Relaxed structures from a DFT study of an O dangling bond (backed by one Si) near the interface of SiO2 on the polar faces of 4H-SiC

They can include metastable forms and reference structures, such as a clean host or a free molecule. Learned potentials proposed many of the starting structures, and made any amorphous part.

A reaction's end (C91H10O63Si120), relaxed in HSE06:
284
Lattice="11.0972 0 0 -0.4268 11.089 0 -0.8096 0.6209 25.9901" pbc="T T T"
C 4.054 4.632 0.512
C 3.162 7.623 0.635
C 7.96 1.046 0.742
C 4.93 1.634 0.665
C 0.966 5.298 0.731
C 6.15 6.862 0.711
C 8.268 9.029 0.713
C 10.844 0.113 0.781
C 1.883 2.379 0.774
C 10.011 3.05 0.801
C 7.028 3.889 0.787
C 9.18 6.066 0.814
C 0.178 8.289 0.815
C 5.3 9.817 0.793
C 2.313 10.558 0.779
Si 3.623 2.897 1.247
Si 2.747 5.85 1.18
Si 5.732 5.128 1.301
Si 4.871 8.085 1.341
Si 7.029 10.326 1.282
Si 1.454 0.661 1.396
Si 6.594 2.175 1.363
Si 0.603 3.578 1.397
Si 8.733 4.319 1.4
Si -0.23 6.583 1.445
Si 7.849 7.319 1.357
Si 1.89 8.816 1.357
Si 9.977 9.498 1.389
Si 4.031 11.042 1.377
Si 9.628 1.365 1.511
C 2.748 5.842 3.129
C 6.592 2.151 3.245
C 3.618 2.898 3.17
C 5.724 5.111 3.2
C 7.873 7.318 3.237
C 4.874 8.071 3.222
C 1.903 8.803 3.24
C 7.032 10.312 3.198
C 1.466 0.667 3.271
C 9.599 1.388 3.342
C 0.617 3.608 3.271
C 8.733 4.356 3.269
C -0.224 6.57 3.296
C 9.997 9.52 3.266
C 4.033 11.035 3.251
Si 5.307 3.386 3.848
Si 2.34 4.125 3.827
Si 4.446 6.34 3.827
Si 6.589 8.571 3.838
Si 6.169 0.428 3.868
Si 3.183 1.178 3.863
Si 0.208 1.895 3.928
Si 8.296 2.633 3.896
Si 10.443 4.843 3.897
Si 7.435 5.594 3.858
Si 1.495 7.07 3.856
Si 9.579 7.803 3.892
Si 3.604 9.306 3.871
Si 0.616 10.025 3.886
Si 8.723 10.749 3.905
C 5.312 3.381 5.745
C 2.344 4.125 5.734
C 7.441 5.596 5.746
C 4.453 6.343 5.728
C 1.494 7.072 5.748
C 6.589 8.566 5.735
C 6.17 0.417 5.756
C 3.184 1.173 5.762
C 0.201 1.897 5.798
C 8.296 2.632 5.773
C 10.442 4.849 5.772
C 9.584 7.807 5.771
C 3.607 9.304 5.761
C 0.621 10.029 5.777
C 8.723 10.754 5.781
Si 1.482 0.668 6.405
Si 9.578 1.395 6.387
Si 6.585 2.138 6.378
Si 3.613 2.893 6.388
Si 0.641 3.629 6.381
Si 8.727 4.361 6.373
Si 5.729 5.111 6.36
Si 2.763 5.844 6.383
Si -0.216 6.578 6.371
Si 7.864 7.328 6.362
Si 4.884 8.067 6.371
Si 1.907 8.798 6.39
Si 10.01 9.531 6.4
Si 7.014 10.277 6.397
Si 4.037 11.026 6.391
C 8.732 4.359 8.247
C 5.727 5.114 8.24
C -0.21 6.584 8.243
C 7.863 7.335 8.234
C 1.481 0.672 8.291
C 9.578 1.392 8.255
C 6.582 2.128 8.258
C 3.616 2.887 8.283
C 0.647 3.63 8.255
C 2.761 5.843 8.277
C 4.888 8.066 8.263
C 1.909 8.799 8.277
C 10.013 9.537 8.28
C 7.015 10.281 8.285
C 4.037 11.023 8.285
Si 10.042 3.107 8.846
Si 6.993 3.86 8.832
Si 9.164 6.117 8.821
Si 7.876 0.92 8.914
Si 4.884 1.654 8.939
Si 1.912 2.403 8.923
Si 4.035 4.61 8.916
Si 1.055 5.349 8.908
Si 6.166 6.833 8.886
Si 3.19 7.568 8.914
Si 0.2 8.303 8.899
Si 8.298 9.048 8.901
Si 5.31 9.786 8.92
Si 2.334 10.524 8.914
Si -0.662 11.268 8.906
C 10.056 3.096 10.703
C 6.986 3.85 10.68
C 9.165 6.124 10.666
C 7.881 0.925 10.82
C 1.911 2.412 10.824
C 4.041 4.61 10.819
C 1.055 5.346 10.812
C 6.168 6.832 10.779
C 3.196 7.571 10.816
C 0.197 8.298 10.786
C 8.298 9.048 10.792
C 5.312 9.787 10.821
C 2.332 10.526 10.798
C -0.665 11.277 10.793
C 4.883 1.653 10.864
Si 8.735 4.356 11.085
Si 1.476 0.677 11.403
Si 6.61 2.167 11.446
Si 0.607 3.625 11.449
Si 5.774 5.094 11.383
Si 2.768 5.846 11.447
Si -0.254 6.563 11.39
Si 7.885 7.301 11.381
Si 1.899 8.803 11.415
Si 10.017 9.546 11.39
Si 7.024 10.283 11.435
Si 9.591 1.428 11.45
Si 3.604 2.902 11.498
Si 4.904 8.062 11.458
Si 4.025 11.001 11.477
C 8.743 4.34 12.807
C 1.482 0.679 13.254
C 5.822 5.082 13.261
C 2.789 5.862 13.349
C -0.281 6.533 13.287
C 7.905 7.27 13.274
C 1.881 8.8 13.289
C 10.02 9.56 13.257
C 7.025 10.282 13.321
C 9.588 1.456 13.42
C 6.627 2.18 13.375
C 0.568 3.632 13.393
C 4.923 8.057 13.397
C 4.025 10.983 13.399
C 3.586 2.921 13.459
Si 10.198 4.793 13.835
Si 7.644 5.437 13.784
Si 9.6 7.815 13.834
Si 8.365 2.882 13.868
Si 4.56 6.3 13.912
Si 1.424 7.074 13.885
Si 0.619 10.053 13.88
Si 8.735 10.78 13.923
Si 6.176 0.433 13.958
Si 3.161 1.145 13.966
Si 0.232 1.88 13.985
Si 5.354 3.415 13.952
Si 2.249 4.197 14.027
Si 6.669 8.527 13.95
Si 3.561 9.219 14.023
C 8.725 4.408 15.123
H 1.262 7.144 15.332
O 4.803 6.163 15.542
O 9.544 7.94 15.464
O 0.656 10.227 15.524
O 6.078 0.454 15.576
O 2.954 1.011 15.595
O 0.454 1.691 15.62
O 5.523 3.63 15.584
O 2 4.49 15.642
O 6.996 8.557 15.581
O 3.338 8.945 15.641
O 8.736 10.509 15.55
Si 8.493 9 16.11
Si 1.501 0.568 16.206
H 8.714 4.442 16.208
Si 5.194 4.915 16.506
Si 6.259 0.746 17.136
Si 2.41 5.146 17.068
O 2.45 6.758 17.069
Si 3.073 8.255 17.094
O 7.544 1.709 17.308
O 3.885 4.578 17.392
O 6.275 5.271 17.648
O 4.951 1.498 17.744
O 8.756 8.938 17.678
O 4.516 8.2 17.806
O 1.197 11.51 17.817
O 6.07 10.399 17.853
O 2.055 9.1 18.027
O 10.037 1.504 18.062
O 1.517 4.611 18.305
Si 8.61 2.137 18.433
H -0.295 1.849 18.526
O 8.728 3.76 18.528
Si 5.581 9.068 18.635
O 8.948 6.465 18.689
Si 8.391 7.973 18.913
Si 1.471 10.318 18.912
O 6.78 8.06 19.024
Si 4.561 2.232 19.137
Si 5.872 5.056 19.242
O 2.991 2.613 19.25
O 5.462 3.512 19.437
Si 8.69 5.07 19.481
Si 1.9 3.735 19.621
H 4.831 5.969 19.704
O 0.071 10.033 19.658
O 8.058 1.499 19.823
O 4.896 9.566 19.996
O 0.511 3.034 20.108
O 7.217 5.238 20.125
O 2.53 10.641 20.118
O 9.06 8.57 20.242
O 4.943 1.174 20.284
O 9.774 4.853 20.653
Si 4.067 10.767 20.658
Si 10.08 9.681 20.801
O 2.437 4.66 20.86
Si 8.64 1.159 21.284
Si -0.513 3.593 21.264
O 9.2 10.959 21.267
H 1.599 0.959 21.598
O 9.569 2.431 21.7
O 1.047 6.689 21.76
O -0.255 9.009 22.064
O 7.347 0.942 22.249
H 1.144 1.078 22.173
Si 1.658 5.241 22.166
O 4.512 10.688 22.215
O 0.432 4.188 22.454
Si 0.191 7.633 22.76
Si 5.61 11.524 23.081
O 9.974 6.784 23.221
O 2.532 5.487 23.503
O 5.208 1.559 23.858
O 1.148 7.923 24.038
O 8.837 4.457 24.123
O 4.114 3.697 24.244
O 9.755 2.029 24.333
O 5.067 5.995 24.322
O 3.93 8.187 24.284
O 6.673 8.242 24.302
O 6.146 10.639 24.307
O 2.614 1.587 24.405
O 2.376 10.121 24.355
O 8.698 10.382 24.356
O -0.009 11.24 24.37
Si 9.59 5.874 24.492
Si 3.674 5.171 24.616
Si 4.07 2.204 24.776
Si 5.311 7.515 24.836
Si 2.435 8.565 24.777
Si 7.306 9.672 24.851
Si 1.493 11.321 24.933
Si 9.622 11.628 24.913
Si 8.796 3.119 25.069
O -0.098 5.669 25.309
O 7.447 2.14 25.356
O 8.551 6.758 25.372
H 0.992 3.008 25.67
H 6.249 4.496 25.684
H -0.65 8.866 25.711
H 4.459 10.451 25.692

A reaction's end (C91H10O63Si120), relaxed in HSE06:
284
Lattice="11.0972 0 0 -0.4268 11.089 0 -0.8096 0.6209 25.9901" pbc="T T T"
C 4.057 4.633 0.512
C 3.165 7.624 0.637
C 7.963 1.047 0.742
C 4.935 1.634 0.662
C 0.968 5.3 0.732
C 6.153 6.863 0.711
C 8.271 9.031 0.711
C 10.848 0.114 0.783
C 1.886 2.38 0.773
C 10.013 3.051 0.803
C 7.031 3.89 0.788
C 9.183 6.068 0.814
C 0.181 8.29 0.816
C 5.304 9.818 0.791
C 2.318 10.559 0.779
Si 3.627 2.897 1.244
Si 2.75 5.851 1.18
Si 5.734 5.129 1.301
Si 4.874 8.086 1.34
Si 7.033 10.327 1.281
Si 1.458 0.661 1.395
Si 6.597 2.176 1.363
Si 0.606 3.579 1.397
Si 8.736 4.32 1.4
Si -0.227 6.584 1.445
Si 7.852 7.321 1.356
Si 1.893 8.817 1.356
Si 9.979 9.499 1.388
Si 4.035 11.043 1.375
Si 9.631 1.366 1.511
C 2.749 5.842 3.13
C 6.594 2.151 3.245
C 3.62 2.898 3.169
C 5.726 5.111 3.2
C 7.874 7.319 3.237
C 4.876 8.072 3.222
C 1.904 8.804 3.241
C 7.033 10.313 3.197
C 1.468 0.668 3.271
C 9.601 1.388 3.343
C 0.619 3.608 3.272
C 8.734 4.357 3.27
C -0.222 6.571 3.296
C 9.998 9.521 3.267
C 4.035 11.036 3.25
Si 5.309 3.387 3.847
Si 2.341 4.125 3.826
Si 4.447 6.341 3.826
Si 6.59 8.572 3.838
Si 6.171 0.429 3.867
Si 3.185 1.179 3.862
Si 0.21 1.895 3.928
Si 8.298 2.633 3.896
Si 10.444 4.844 3.896
Si 7.436 5.595 3.857
Si 1.496 7.071 3.856
Si 9.58 7.803 3.892
Si 3.606 9.307 3.87
Si 0.617 10.025 3.886
Si 8.725 10.75 3.904
C 5.312 3.381 5.745
C 2.344 4.125 5.735
C 7.441 5.596 5.746
C 4.453 6.343 5.728
C 1.494 7.073 5.748
C 6.589 8.566 5.735
C 6.17 0.417 5.756
C 3.184 1.173 5.762
C 0.201 1.897 5.798
C 8.296 2.632 5.773
C 10.443 4.849 5.772
C 9.584 7.807 5.772
C 3.607 9.304 5.761
C 0.621 10.029 5.777
C 8.723 10.754 5.782
Si 1.482 0.668 6.404
Si 9.578 1.395 6.386
Si 6.585 2.138 6.377
Si 3.613 2.893 6.387
Si 0.641 3.629 6.381
Si 8.727 4.361 6.372
Si 5.728 5.111 6.359
Si 2.763 5.844 6.382
Si -0.216 6.578 6.37
Si 7.863 7.328 6.361
Si 4.884 8.067 6.37
Si 1.907 8.798 6.389
Si 10.01 9.531 6.399
Si 7.014 10.277 6.396
Si 4.037 11.026 6.39
C 8.731 4.359 8.248
C 5.726 5.114 8.24
C -0.211 6.583 8.244
C 7.861 7.334 8.235
C 1.48 0.671 8.291
C 9.577 1.392 8.255
C 6.581 2.127 8.258
C 3.614 2.887 8.283
C 0.646 3.63 8.256
C 2.76 5.843 8.277
C 4.887 8.066 8.262
C 1.907 8.798 8.277
C 10.011 9.537 8.281
C 7.014 10.281 8.285
C 4.035 11.022 8.285
Si 10.041 3.107 8.846
Si 6.991 3.859 8.832
Si 9.163 6.117 8.821
Si 7.874 0.919 8.913
Si 4.883 1.653 8.937
Si 1.91 2.403 8.922
Si 4.034 4.61 8.914
Si 1.053 5.348 8.908
Si 6.164 6.833 8.885
Si 3.189 7.567 8.913
Si 0.198 8.302 8.898
Si 8.296 9.048 8.9
Si 5.309 9.786 8.919
Si 2.332 10.524 8.913
Si -0.664 11.268 8.905
C 10.053 3.095 10.704
C 6.983 3.849 10.68
C 9.162 6.123 10.667
C 7.878 0.924 10.82
C 1.908 2.411 10.825
C 4.038 4.61 10.818
C 1.052 5.344 10.814
C 6.166 6.832 10.779
C 3.193 7.569 10.816
C 0.194 8.296 10.786
C 8.295 9.047 10.792
C 5.309 9.786 10.821
C 2.328 10.526 10.799
C -0.668 11.276 10.794
C 4.88 1.652 10.863
Si 8.732 4.356 11.085
Si 1.472 0.677 11.402
Si 9.587 1.427 11.449
Si 6.606 2.166 11.445
Si 5.772 5.094 11.382
Si 2.765 5.845 11.448
Si -0.257 6.562 11.391
Si 7.882 7.3 11.382
Si 1.897 8.801 11.413
Si 10.013 9.544 11.389
Si 7.02 10.282 11.435
Si 3.601 2.903 11.495
Si 0.603 3.623 11.451
Si 4.902 8.062 11.458
Si 4.022 11 11.475
C 8.739 4.339 12.808
C 1.476 0.679 13.258
C 5.818 5.082 13.26
C -0.285 6.532 13.289
C 7.901 7.269 13.275
C 1.878 8.797 13.285
C 10.016 9.558 13.256
C 7.019 10.282 13.323
C 9.582 1.454 13.423
C 6.621 2.179 13.373
C 0.563 3.626 13.401
C 2.785 5.86 13.35
C 4.92 8.056 13.398
C 4.019 10.982 13.396
C 3.582 2.923 13.454
Si 10.194 4.793 13.837
Si 7.639 5.437 13.784
Si 9.596 7.814 13.837
Si 8.356 2.882 13.866
Si 4.556 6.299 13.912
Si 1.421 7.072 13.886
Si 0.618 10.046 13.875
Si 8.729 10.775 13.922
Si 6.169 0.433 13.96
Si 3.16 1.148 13.955
Si 0.224 1.874 13.985
Si 5.349 3.416 13.95
Si 2.246 4.197 14.031
Si 6.665 8.527 13.953
Si 3.556 9.217 14.024
C 8.72 4.407 15.124
H 1.259 7.146 15.333
O 4.797 6.162 15.54
O 9.541 7.943 15.466
O 0.669 10.213 15.518
O 6.059 0.455 15.575
O 2.949 1.029 15.584
O 0.423 1.656 15.645
O 5.515 3.628 15.58
O 1.988 4.486 15.645
O 6.994 8.562 15.583
O 3.329 8.945 15.641
O 8.737 10.513 15.551
Si 8.491 9.003 16.116
Si 1.525 0.543 16.208
H 8.703 4.448 16.209
Si 5.184 4.912 16.506
Si 6.209 0.761 17.139
H 10.38 1.764 17.077
Si 2.401 5.14 17.076
O 2.452 6.752 17.066
Si 3.073 8.251 17.098
O 7.438 1.788 17.324
O 3.875 4.566 17.385
O 6.263 5.277 17.644
O 4.874 1.47 17.739
O 8.757 8.946 17.682
O 4.522 8.205 17.796
O 1.217 11.489 17.808
O 10.004 1.552 17.94
O 6.06 10.417 17.853
O 2.058 9.087 18.04
O 1.506 4.612 18.311
Si 8.597 2.163 18.384
O 8.703 3.783 18.517
Si 5.577 9.081 18.631
O 8.937 6.479 18.704
Si 8.387 7.989 18.924
Si 1.471 10.31 18.92
O 6.777 8.078 19.024
Si 4.53 2.226 19.134
Si 5.856 5.046 19.236
O 2.967 2.613 19.265
O 5.455 3.496 19.41
Si 8.672 5.08 19.488
Si 1.87 3.731 19.634
H 4.806 5.95 19.697
O 0.069 10.02 19.655
O 8.166 1.462 19.777
O 4.886 9.568 19.992
O 0.497 3.054 20.148
O 7.194 5.24 20.124
O 2.524 10.64 20.127
O 4.939 1.175 20.28
O 9.048 8.592 20.253
O 9.747 4.864 20.666
Si 4.062 10.77 20.659
Si 10.087 9.688 20.811
O 2.43 4.663 20.865
Si 8.669 1.164 21.276
Si -0.529 3.61 21.281
O 9.232 10.969 21.304
H 1.587 1.001 21.596
O 9.547 2.454 21.728
O 1.055 6.698 21.763
O -0.246 9.011 22.069
O 7.345 0.944 22.205
H 1.135 1.059 22.181
Si 1.653 5.245 22.17
O 4.514 10.69 22.213
O 0.411 4.217 22.475
Si 0.195 7.635 22.764
Si 5.621 11.531 23.063
O 9.976 6.79 23.224
O 2.533 5.489 23.506
O 5.22 1.566 23.847
O 1.148 7.923 24.046
O 8.835 4.46 24.128
O 4.121 3.699 24.244
O 9.759 2.031 24.34
O 5.071 5.996 24.323
O 3.932 8.188 24.286
O 6.673 8.248 24.303
O 6.164 10.651 24.291
O 2.625 1.586 24.403
O 2.38 10.12 24.356
O 8.709 10.38 24.36
O -0.002 11.245 24.371
Si 9.593 5.876 24.492
Si 3.676 5.173 24.614
Si 4.082 2.204 24.769
Si 5.314 7.516 24.836
Si 2.437 8.565 24.778
Si 7.311 9.676 24.847
Si 1.5 11.323 24.932
Si 9.628 11.63 24.914
Si 8.798 3.122 25.07
O -0.097 5.668 25.311
O 7.448 2.143 25.357
O 8.555 6.762 25.372
H 0.994 3.008 25.67
H 6.252 4.497 25.684
H -0.647 8.866 25.712
H 4.464 10.451 25.689
